Relaxed structures: bilayer ZrTeS

The layers stand free in vacuum.

One layer alone (1 S, 1 Te and 1 Zr atoms), relaxed in r2SCAN+rVV10:
3
Lattice="3.8338 0 0 -1.9169 3.3202 0 0 0 25.92" pbc="T T F"
Te 0 0 14.562
Zr 0 2.213 16.462
S 1.917 1.107 17.743
